Relaxed structures from a DFT study of SF4 adsorbed on TiN(111), with a full layer of NH in the places of the next N

They can include metastable forms and reference structures, such as a clean host or a free molecule. Learned potentials proposed many of the starting structures, and made any amorphous part.

A slab (F4H12N48O12STi48), relaxed in r2SCAN+rVV10 with the first 48 atoms held:
125
Lattice="10.3475 0 0 -5.1737 8.9612 0 0 0 31" pbc="T T F"
O 1.725 0 5
O 6.898 0 5
O -0.862 1.494 5
O 4.311 1.494 5
O 1.725 2.987 5
O 6.898 2.987 5
O -0.862 4.481 5
O 4.311 4.481 5
O -3.449 5.974 5
O 1.725 5.974 5
O -0.862 7.468 5
O 4.311 7.468 5
Ti 3.449 0 5.95
Ti 8.623 0 5.95
Ti 0.862 1.494 5.95
Ti 6.036 1.494 5.95
Ti -1.725 2.987 5.95
Ti 3.449 2.987 5.95
Ti 0.862 4.481 5.95
Ti 6.036 4.481 5.95
Ti -1.725 5.974 5.95
Ti 3.449 5.974 5.95
Ti -4.311 7.468 5.95
Ti 0.862 7.468 5.95
N 0 0 7.17
N 5.174 0 7.17
N 2.587 1.494 7.17
N 7.761 1.494 7.17
N 0 2.987 7.17
N 5.174 2.987 7.17
N -2.587 4.481 7.17
N 2.587 4.481 7.17
N 0 5.974 7.17
N 5.174 5.974 7.17
N -2.587 7.468 7.17
N 2.587 7.468 7.17
Ti 1.725 0 8.389
Ti 6.898 0 8.389
Ti -0.862 1.494 8.389
Ti 4.311 1.494 8.389
Ti 1.725 2.987 8.389
Ti 6.898 2.987 8.389
Ti -0.862 4.481 8.389
Ti 4.311 4.481 8.389
Ti -3.449 5.974 8.389
Ti 1.725 5.974 8.389
Ti -0.862 7.468 8.389
Ti 4.311 7.468 8.389
N 3.449 0 9.612
N 8.623 0 9.609
N 0.863 1.493 9.611
N 6.035 1.494 9.611
N -1.725 2.988 9.61
N 3.45 2.986 9.612
N 0.863 4.481 9.609
N 6.036 4.481 9.61
N -1.725 5.976 9.611
N 3.45 5.975 9.61
N -4.31 7.468 9.611
N 0.862 7.468 9.611
Ti 5.17 0.001 10.838
Ti 10.344 0 10.832
Ti 2.589 1.491 10.839
Ti 7.764 1.494 10.831
Ti 0 2.992 10.83
Ti 5.176 2.991 10.836
Ti -2.588 4.481 10.833
Ti 2.585 4.483 10.831
Ti 0.002 5.972 10.832
Ti 5.175 5.973 10.833
Ti -2.585 7.471 10.839
Ti 2.59 7.471 10.83
N 6.902 0.001 12.045
N 9.484 1.494 12.048
N 1.723 2.991 12.045
N 1.725 5.973 12.048
N 6.897 5.973 12.05
N 1.73 0 12.055
N 4.309 1.49 12.059
N 6.899 2.989 12.05
N -0.861 4.48 12.051
N 4.312 4.482 12.05
N -0.866 7.473 12.055
N 4.31 7.469 12.05
Ti 3.453 0.008 13.34
Ti 8.621 0.001 13.294
Ti 0.858 1.495 13.268
Ti 6.037 1.501 13.28
Ti -1.724 2.99 13.284
Ti 3.455 2.992 13.279
Ti 0.864 4.48 13.295
Ti 6.04 4.489 13.295
Ti -1.717 5.977 13.279
Ti 3.451 5.977 13.283
Ti -4.312 7.476 13.279
Ti 0.865 7.465 13.267
N -0.002 0.002 14.35
N 5.187 0.002 14.353
N 2.581 1.506 14.353
N 7.759 1.493 14.355
N 0.003 2.984 14.353
N 5.177 2.994 14.35
N -2.585 4.483 14.355
N 2.587 4.479 14.355
N 0.003 5.974 14.35
N 5.175 5.977 14.354
N -2.591 7.46 14.359
N 2.583 7.468 14.353
H 0.019 0.018 15.365
H 7.753 1.486 15.37
H 2.436 1.612 15.35
H 0 2.961 15.368
H 5.153 2.952 15.364
H -2.579 4.467 15.369
H 2.584 4.471 15.37
H 0.004 6.007 15.365
H 5.157 5.973 15.369
H -2.644 7.367 15.368
H 2.561 7.452 15.368
H 0.166 8.888 15.352
F 4.273 1.343 17.304
F -0.27 8.117 17.346
S -1.741 8.949 17.284
F 2.035 0.936 17.371
F -1.816 8.808 18.859

A slab (F4H12N48O12STi48), relaxed in r2SCAN+rVV10 with the first 48 atoms held:
125
Lattice="10.3475 0 0 -5.1737 8.9612 0 0 0 31" pbc="T T F"
O 1.725 0 5
O 6.898 0 5
O -0.862 1.494 5
O 4.311 1.494 5
O 1.725 2.987 5
O 6.898 2.987 5
O -0.862 4.481 5
O 4.311 4.481 5
O -3.449 5.974 5
O 1.725 5.974 5
O -0.862 7.468 5
O 4.311 7.468 5
Ti 3.449 0 5.95
Ti 8.623 0 5.95
Ti 0.862 1.494 5.95
Ti 6.036 1.494 5.95
Ti -1.725 2.987 5.95
Ti 3.449 2.987 5.95
Ti 0.862 4.481 5.95
Ti 6.036 4.481 5.95
Ti -1.725 5.974 5.95
Ti 3.449 5.974 5.95
Ti -4.311 7.468 5.95
Ti 0.862 7.468 5.95
N 0 0 7.17
N 5.174 0 7.17
N 2.587 1.494 7.17
N 7.761 1.494 7.17
N 0 2.987 7.17
N 5.174 2.987 7.17
N -2.587 4.481 7.17
N 2.587 4.481 7.17
N 0 5.974 7.17
N 5.174 5.974 7.17
N -2.587 7.468 7.17
N 2.587 7.468 7.17
Ti 1.725 0 8.389
Ti 6.898 0 8.389
Ti -0.862 1.494 8.389
Ti 4.311 1.494 8.389
Ti 1.725 2.987 8.389
Ti 6.898 2.987 8.389
Ti -0.862 4.481 8.389
Ti 4.311 4.481 8.389
Ti -3.449 5.974 8.389
Ti 1.725 5.974 8.389
Ti -0.862 7.468 8.389
Ti 4.311 7.468 8.389
N 3.45 0 9.611
N 8.622 0 9.611
N 0.862 1.494 9.61
N 6.036 1.494 9.611
N -1.725 2.987 9.611
N 3.449 2.987 9.611
N 0.862 4.481 9.61
N 6.036 4.481 9.611
N -1.724 5.975 9.61
N 3.449 5.975 9.61
N -4.311 7.468 9.61
N 0.862 7.469 9.612
Ti 0.001 0.002 10.833
Ti 5.175 0.004 10.838
Ti 2.585 1.495 10.833
Ti 7.758 1.494 10.837
Ti 0.002 2.987 10.832
Ti 5.174 2.988 10.832
Ti -2.586 4.484 10.834
Ti 2.587 4.483 10.832
Ti 0 5.975 10.833
Ti 5.173 5.976 10.832
Ti -2.586 7.468 10.832
Ti 2.588 7.467 10.836
N -0.86 1.493 12.049
N 1.723 2.987 12.049
N 4.31 4.484 12.044
N -3.448 5.976 12.05
N 1.724 0.001 12.051
N 6.897 0.002 12.057
N 4.313 1.494 12.051
N 6.897 2.986 12.051
N -0.862 4.482 12.05
N 1.725 5.974 12.053
N -0.863 7.466 12.051
N 4.312 7.468 12.052
Ti 3.448 0.004 13.28
Ti 8.625 0.003 13.285
Ti 0.865 1.497 13.296
Ti 6.038 1.499 13.31
Ti -1.72 2.994 13.279
Ti 3.448 2.987 13.272
Ti 0.867 4.485 13.285
Ti 6.043 4.484 13.277
Ti -1.722 5.978 13.295
Ti 3.453 5.974 13.292
Ti -4.311 7.469 13.285
Ti 0.865 7.474 13.288
N -0.001 0 14.356
N 2.587 1.494 14.352
N 7.767 1.496 14.351
N -0.001 2.988 14.354
N 5.174 2.991 14.351
N -2.585 4.481 14.351
N 2.591 4.478 14.355
N 0.001 5.976 14.356
N 5.174 5.97 14.355
N -2.587 7.469 14.354
N 2.589 7.467 14.354
N -0.003 8.959 14.354
H 2.627 1.481 15.366
H 7.83 1.529 15.362
H -0.022 2.985 15.369
H 5.061 3.12 15.355
H 7.745 4.425 15.364
H 2.58 4.457 15.369
H -0.008 5.961 15.371
H 5.183 5.958 15.37
H -2.588 7.473 15.369
H 2.582 7.462 15.369
H -0.078 8.927 15.366
H 5.175 8.953 15.37
S 5.879 1.917 17.279
F 7.32 2.803 17.338
F 4.388 1.129 17.373
F 5.124 3.25 17.73
F 6.176 1.43 18.756

A slab (F4H12N48O12STi48), relaxed in r2SCAN+rVV10 with the first 48 atoms held:
125
Lattice="10.3475 0 0 -5.1737 8.9612 0 0 0 31" pbc="T T F"
O 1.725 0 5
O 6.898 0 5
O -0.862 1.494 5
O 4.311 1.494 5
O 1.725 2.987 5
O 6.898 2.987 5
O -0.862 4.481 5
O 4.311 4.481 5
O -3.449 5.974 5
O 1.725 5.974 5
O -0.862 7.468 5
O 4.311 7.468 5
Ti 3.449 0 5.95
Ti 8.623 0 5.95
Ti 0.862 1.494 5.95
Ti 6.036 1.494 5.95
Ti -1.725 2.987 5.95
Ti 3.449 2.987 5.95
Ti 0.862 4.481 5.95
Ti 6.036 4.481 5.95
Ti -1.725 5.974 5.95
Ti 3.449 5.974 5.95
Ti -4.311 7.468 5.95
Ti 0.862 7.468 5.95
N 0 0 7.17
N 5.174 0 7.17
N 2.587 1.494 7.17
N 7.761 1.494 7.17
N 0 2.987 7.17
N 5.174 2.987 7.17
N -2.587 4.481 7.17
N 2.587 4.481 7.17
N 0 5.974 7.17
N 5.174 5.974 7.17
N -2.587 7.468 7.17
N 2.587 7.468 7.17
Ti 1.725 0 8.389
Ti 6.898 0 8.389
Ti -0.862 1.494 8.389
Ti 4.311 1.494 8.389
Ti 1.725 2.987 8.389
Ti 6.898 2.987 8.389
Ti -0.862 4.481 8.389
Ti 4.311 4.481 8.389
Ti -3.449 5.974 8.389
Ti 1.725 5.974 8.389
Ti -0.862 7.468 8.389
Ti 4.311 7.468 8.389
N 3.448 0 9.611
N 8.624 0 9.611
N 0.863 1.493 9.611
N 6.037 1.494 9.61
N -1.724 2.987 9.61
N 3.45 2.988 9.609
N 0.862 4.481 9.61
N 6.036 4.482 9.611
N -1.725 5.975 9.611
N 3.45 5.975 9.611
N -4.311 7.468 9.611
N 0.862 7.468 9.609
Ti 5.178 0 10.83
Ti 2.588 1.498 10.833
Ti 7.762 1.496 10.833
Ti -0.001 2.989 10.832
Ti 5.172 2.987 10.831
Ti -2.585 4.479 10.834
Ti 2.587 4.478 10.83
Ti 0.003 5.977 10.831
Ti 5.177 5.979 10.839
Ti -2.591 7.469 10.838
Ti 2.584 7.469 10.832
Ti -5.172 8.96 10.838
N -0.863 1.496 12.049
N 4.312 1.496 12.048
N 4.311 4.478 12.046
N 1.723 5.975 12.048
N -0.858 7.467 12.045
N 6.897 0 12.051
N 1.726 2.988 12.051
N 6.899 2.986 12.05
N -0.861 4.48 12.05
N -3.451 5.979 12.058
N 4.318 7.469 12.055
N -3.452 8.957 12.055
Ti 3.452 0.011 13.268
Ti 8.621 0 13.278
Ti 0.87 1.498 13.28
Ti 6.037 1.498 13.284
Ti -1.721 2.987 13.295
Ti 3.451 2.996 13.294
Ti 0.864 4.486 13.283
Ti 6.041 4.484 13.28
Ti -1.723 5.974 13.278
Ti 3.446 5.981 13.269
Ti -4.307 7.469 13.338
Ti 0.861 7.474 13.294
N -0.004 0.01 14.358
N 5.169 0.001 14.354
N 2.589 1.496 14.35
N 7.762 1.493 14.354
N 0.001 2.987 14.355
N 5.174 2.99 14.355
N -2.583 4.476 14.35
N 2.589 4.486 14.353
N -0.002 5.977 14.355
N 5.169 5.964 14.353
N -2.573 7.468 14.352
N 2.586 7.468 14.351
H 10.287 0.082 15.369
H 2.593 1.447 15.364
H 7.745 1.478 15.369
H 0.007 2.985 15.369
H 5.172 2.982 15.37
H 2.586 4.492 15.368
H 7.74 4.502 15.364
H 5.033 5.857 15.352
H -0.007 5.965 15.37
H 2.61 7.435 15.365
H -2.406 7.521 15.35
H -0.024 8.96 15.368
F -3.482 6.117 17.303
S -4.283 7.497 17.29
F 4.64 6.59 17.363
F -2.789 8.284 17.363
F -4.361 7.632 18.865

A slab (F4H12N48O12STi48), relaxed in r2SCAN+rVV10 with the first 48 atoms held:
125
Lattice="10.3475 0 0 -5.1737 8.9612 0 0 0 31" pbc="T T F"
O 1.725 0 5
O 6.898 0 5
O -0.862 1.494 5
O 4.311 1.494 5
O 1.725 2.987 5
O 6.898 2.987 5
O -0.862 4.481 5
O 4.311 4.481 5
O -3.449 5.974 5
O 1.725 5.974 5
O -0.862 7.468 5
O 4.311 7.468 5
Ti 3.449 0 5.95
Ti 8.623 0 5.95
Ti 0.862 1.494 5.95
Ti 6.036 1.494 5.95
Ti -1.725 2.987 5.95
Ti 3.449 2.987 5.95
Ti 0.862 4.481 5.95
Ti 6.036 4.481 5.95
Ti -1.725 5.974 5.95
Ti 3.449 5.974 5.95
Ti -4.311 7.468 5.95
Ti 0.862 7.468 5.95
N 0 0 7.17
N 5.174 0 7.17
N 2.587 1.494 7.17
N 7.761 1.494 7.17
N 0 2.987 7.17
N 5.174 2.987 7.17
N -2.587 4.481 7.17
N 2.587 4.481 7.17
N 0 5.974 7.17
N 5.174 5.974 7.17
N -2.587 7.468 7.17
N 2.587 7.468 7.17
Ti 1.725 0 8.389
Ti 6.898 0 8.389
Ti -0.862 1.494 8.389
Ti 4.311 1.494 8.389
Ti 1.725 2.987 8.389
Ti 6.898 2.987 8.389
Ti -0.862 4.481 8.389
Ti 4.311 4.481 8.389
Ti -3.449 5.974 8.389
Ti 1.725 5.974 8.389
Ti -0.862 7.468 8.389
Ti 4.311 7.468 8.389
N 3.449 0 9.611
N 8.623 0 9.611
N 0.862 1.494 9.61
N 6.037 1.494 9.609
N -1.724 2.987 9.611
N 3.449 2.988 9.61
N 0.862 4.481 9.611
N 6.036 4.481 9.611
N -1.725 5.974 9.611
N 3.449 5.975 9.611
N -4.311 7.468 9.611
N 0.862 7.468 9.611
Ti 0.001 0.002 10.835
Ti 5.177 0.003 10.832
Ti 2.587 1.497 10.831
Ti 7.761 1.493 10.833
Ti 0 2.987 10.835
Ti 5.173 2.985 10.831
Ti -2.585 4.484 10.837
Ti 2.587 4.481 10.833
Ti 0 5.976 10.836
Ti 5.175 5.977 10.836
Ti -2.587 7.468 10.834
Ti 2.586 7.468 10.834
N 1.722 0.002 12.048
N 4.313 1.496 12.049
N 6.898 2.985 12.048
N 4.31 4.48 12.048
N -0.86 7.466 12.049
N 6.898 0.001 12.053
N -0.862 1.493 12.052
N 1.725 2.988 12.053
N -0.862 4.482 12.054
N -3.448 5.977 12.056
N 1.724 5.975 12.052
N 4.312 7.469 12.052
Ti 3.455 0.009 13.265
Ti 8.628 0.003 13.286
Ti 0.868 1.496 13.29
Ti 6.039 1.5 13.291
Ti -1.72 2.987 13.281
Ti 3.452 2.993 13.289
Ti 0.862 4.486 13.288
Ti 6.036 4.484 13.277
Ti -1.726 5.976 13.301
Ti 3.448 5.979 13.285
Ti -4.308 7.467 13.296
Ti 0.862 7.475 13.289
N 7.759 4.474 14.348
N 5.169 5.972 14.347
N 0.003 0 14.357
N 5.17 0.001 14.353
N 2.589 1.491 14.353
N 7.761 1.496 14.355
N 0.001 2.987 14.354
N 5.175 2.991 14.355
N 2.588 4.483 14.355
N -0.002 5.978 14.361
N -2.589 7.469 14.351
N 2.587 7.469 14.354
H -2.493 7.631 15.348
H 2.601 1.473 15.368
H 7.754 1.483 15.37
H -0.005 2.974 15.368
H 5.185 3.016 15.37
H 7.714 4.394 15.357
H 2.59 4.474 15.37
H 5.137 5.92 15.36
H -0.004 5.982 15.376
H 2.585 7.458 15.369
H 5.182 8.937 15.372
H -0.03 8.954 15.368
F 6.23 4.932 17.314
F 6.102 7.199 17.312
S -3.004 6.201 17.385
F -2.018 7.556 17.576
F -3.031 6.064 18.962

A slab (F4H12N48O12STi48), relaxed in rev-vdW-DF2 with the first 48 atoms held:
125
Lattice="10.362 0 0 -5.181 8.9737 0 0 0 31.0434" pbc="T T F"
O 1.727 0 5.007
O 6.908 0 5.007
O -0.863 1.496 5.007
O 4.317 1.496 5.007
O 1.727 2.991 5.007
O 6.908 2.991 5.007
O -0.863 4.487 5.007
O 4.317 4.487 5.007
O -3.454 5.982 5.007
O 1.727 5.982 5.007
O -0.863 7.479 5.007
O 4.317 7.479 5.007
Ti 3.454 0 5.958
Ti 8.635 0 5.958
Ti 0.863 1.496 5.958
Ti 6.045 1.496 5.958
Ti -1.727 2.991 5.958
Ti 3.454 2.991 5.958
Ti 0.863 4.487 5.958
Ti 6.045 4.487 5.958
Ti -1.727 5.982 5.958
Ti 3.454 5.982 5.958
Ti -4.317 7.479 5.958
Ti 0.863 7.479 5.958
N 0 0 7.18
N 5.181 0 7.18
N 2.591 1.496 7.18
N 7.772 1.496 7.18
N 0 2.991 7.18
N 5.181 2.991 7.18
N -2.591 4.487 7.18
N 2.591 4.487 7.18
N 0 5.982 7.18
N 5.181 5.982 7.18
N -2.591 7.479 7.18
N 2.591 7.479 7.18
Ti 1.727 0 8.401
Ti 6.908 0 8.401
Ti -0.863 1.496 8.401
Ti 4.317 1.496 8.401
Ti 1.727 2.991 8.401
Ti 6.908 2.991 8.401
Ti -0.863 4.487 8.401
Ti 4.317 4.487 8.401
Ti -3.454 5.982 8.401
Ti 1.727 5.982 8.401
Ti -0.863 7.479 8.401
Ti 4.317 7.479 8.401
N 3.454 0.001 9.624
N 8.635 0.001 9.622
N 0.864 1.496 9.624
N 6.043 1.496 9.624
N -1.727 2.992 9.623
N 3.455 2.991 9.624
N 0.864 4.487 9.622
N 6.045 4.488 9.623
N -1.727 5.984 9.624
N 3.455 5.983 9.623
N -4.316 7.479 9.624
N 0.863 7.479 9.624
Ti 10.36 0.001 10.848
Ti 7.774 1.497 10.847
Ti 0.001 2.996 10.846
Ti -2.591 4.488 10.849
Ti 2.59 4.49 10.847
Ti 0.002 5.981 10.847
Ti 5.183 5.983 10.849
Ti 2.594 7.481 10.846
Ti 5.179 0.002 10.852
Ti 2.593 1.494 10.852
Ti 5.183 2.995 10.851
Ti -2.588 7.482 10.853
N 1.732 0 12.07
N 6.912 0.002 12.061
N -0.865 1.496 12.064
N 4.316 1.493 12.073
N 1.726 2.995 12.061
N 6.909 2.993 12.066
N -0.862 4.487 12.067
N 4.319 4.489 12.066
N -3.454 5.982 12.067
N 1.728 5.982 12.064
N -0.866 7.482 12.069
N 4.317 7.479 12.067
Ti 3.458 0.007 13.345
Ti 8.634 0.001 13.308
Ti 0.86 1.497 13.284
Ti 6.046 1.502 13.296
Ti -1.726 2.993 13.3
Ti 3.459 2.995 13.296
Ti 0.865 4.486 13.308
Ti 6.048 4.493 13.31
Ti -1.721 5.986 13.297
Ti 3.455 5.985 13.3
Ti -4.318 7.485 13.297
Ti 0.866 7.476 13.283
N -0.001 0.002 14.376
N 5.193 0.002 14.375
N 2.586 1.507 14.375
N 7.77 1.495 14.381
N 0.003 2.988 14.378
N 5.184 2.996 14.376
N -2.589 4.489 14.381
N 2.59 4.486 14.381
N 0.002 5.983 14.376
N 5.182 5.985 14.381
N -2.593 7.474 14.385
N 2.586 7.479 14.378
H 0.02 0.021 15.4
H 7.762 1.489 15.405
H 2.456 1.588 15.386
H 0.003 2.965 15.402
H 5.159 2.953 15.399
H -2.583 4.476 15.405
H 2.589 4.475 15.405
H 0.008 6.013 15.4
H 5.168 5.983 15.405
H -2.635 7.401 15.406
H 2.565 7.467 15.402
H 0.15 8.901 15.385
S 3.478 0.025 17.388
F -0.205 8.162 17.44
F 2.035 0.954 17.45
F 4.315 1.419 17.509
F -1.815 8.803 18.979

A slab (F4H12N48O12STi48), relaxed in vdW-DF2 with the first 48 atoms held:
125
Lattice="10.6041 0 0 -5.3021 9.1834 0 0 0 31.7688" pbc="T T F"
O 1.768 0 5.124
O 7.069 0 5.124
O -0.883 1.531 5.124
O 4.418 1.531 5.124
O 1.768 3.061 5.124
O 7.069 3.061 5.124
O -0.883 4.592 5.124
O 4.418 4.592 5.124
O -3.535 6.122 5.124
O 1.768 6.122 5.124
O -0.883 7.653 5.124
O 4.418 7.653 5.124
Ti 3.534 0 6.098
Ti 8.837 0 6.098
Ti 0.883 1.531 6.098
Ti 6.186 1.531 6.098
Ti -1.768 3.061 6.098
Ti 3.534 3.061 6.098
Ti 0.883 4.592 6.098
Ti 6.186 4.592 6.098
Ti -1.768 6.122 6.098
Ti 3.534 6.122 6.098
Ti -4.418 7.653 6.098
Ti 0.883 7.653 6.098
N 0 0 7.348
N 5.302 0 7.348
N 2.651 1.531 7.348
N 7.953 1.531 7.348
N 0 3.061 7.348
N 5.302 3.061 7.348
N -2.651 4.592 7.348
N 2.651 4.592 7.348
N 0 6.122 7.348
N 5.302 6.122 7.348
N -2.651 7.653 7.348
N 2.651 7.653 7.348
Ti 1.768 0 8.597
Ti 7.069 0 8.597
Ti -0.883 1.531 8.597
Ti 4.418 1.531 8.597
Ti 1.768 3.061 8.597
Ti 7.069 3.061 8.597
Ti -0.883 4.592 8.597
Ti 4.418 4.592 8.597
Ti -3.535 6.122 8.597
Ti 1.768 6.122 8.597
Ti -0.883 7.653 8.597
Ti 4.418 7.653 8.597
N 3.535 0 9.847
N 8.837 0.001 9.845
N 0.884 1.531 9.847
N 6.185 1.531 9.848
N -1.768 3.062 9.847
N 3.535 3.061 9.848
N 0.884 4.592 9.845
N 6.186 4.593 9.847
N -1.767 6.123 9.848
N 3.536 6.123 9.847
N -4.418 7.653 9.848
N 0.884 7.653 9.847
Ti 5.297 0.001 11.102
Ti 10.599 0.001 11.099
Ti 2.654 1.527 11.102
Ti 7.957 1.53 11.098
Ti 0.001 3.068 11.098
Ti 5.305 3.067 11.101
Ti 2.648 4.595 11.099
Ti 7.951 4.593 11.102
Ti 0.003 6.118 11.098
Ti 5.305 6.121 11.102
Ti -2.648 7.658 11.105
Ti 2.656 7.657 11.098
N 1.771 -0.001 12.346
N 7.074 0.001 12.338
N 4.417 1.528 12.348
N 9.719 1.531 12.343
N 1.766 3.066 12.338
N 7.07 3.063 12.345
N -0.882 4.592 12.347
N 4.42 4.593 12.345
N 1.768 6.121 12.343
N 7.068 6.12 12.346
N -0.887 7.656 12.346
N 4.417 7.654 12.347
Ti 8.838 0.001 13.633
Ti 0.882 1.532 13.597
Ti 6.187 1.536 13.608
Ti -1.765 3.063 13.617
Ti 3.539 3.065 13.609
Ti 0.884 4.593 13.634
Ti 6.188 4.596 13.637
Ti -1.761 6.125 13.611
Ti 3.535 6.125 13.617
Ti -4.419 7.66 13.611
Ti 0.886 7.652 13.597
Ti 3.539 0.008 13.664
N 0 0.003 14.689
N 5.315 0 14.681
N 2.645 1.542 14.681
N 7.952 1.529 14.693
N 0.003 3.058 14.691
N 5.303 3.063 14.688
N -2.65 4.593 14.694
N 2.65 4.59 14.693
N 0.002 6.124 14.689
N 5.303 6.124 14.694
N -2.653 7.65 14.697
N 2.647 7.654 14.691
H 0.036 0.026 15.708
H 7.932 1.527 15.712
H 2.551 1.611 15.693
H 0.011 3.029 15.71
H 5.267 2.998 15.707
H -2.639 4.584 15.714
H 2.658 4.573 15.713
H 5.289 6.129 15.714
H 0.004 6.168 15.708
H -2.692 7.581 15.714
H 2.617 7.646 15.71
H 0.121 9.138 15.692
F 4.429 1.506 17.635
S 3.557 0.024 17.763
F 2.056 0.96 17.779
F -0.199 8.348 17.774
F 3.609 0.108 19.398
